Relaxed crystal structures

LaLuO3 (R-3c), relaxed in HSE06:
{"group": "R-3c", "cell": {"a": 5.963, "c": 14.43}, "sites": [["La", "6a", 0, 0, 0.25], ["Lu", "6b", 0, 0, 0], ["O", "18e", 0.6119, 0, 0.25]]}

LuSc3O6 (R3), relaxed in HSE06:
{"group": "R3", "cell": {"a": 5.406, "c": 14.351}, "sites": [["Lu", "3a", 0, 0, 0.357], ["Sc", "3a", 0, 0, 0.1425], ["Sc", "3a", 0, 0, 0.64], ["Sc", "3a", 0, 0, 0.851], ["O", "9b", 0.301, -0.0055, 0.244], ["O", "9b", 0.6983, 0.9781, 0.7463]]}

LuAcO3 (Imma), relaxed in LDA:
{"group": "Imma", "cell": {"a": 5.875, "b": 8.378, "c": 5.947}, "sites": [["Lu", "4a", 0, 0, 0], ["Ac", "4e", 0, 0.25, 0.5187], ["O", "4e", 0, 0.25, 0.1105], ["O", "8g", 0.25, 0.9341, 0.25]]}
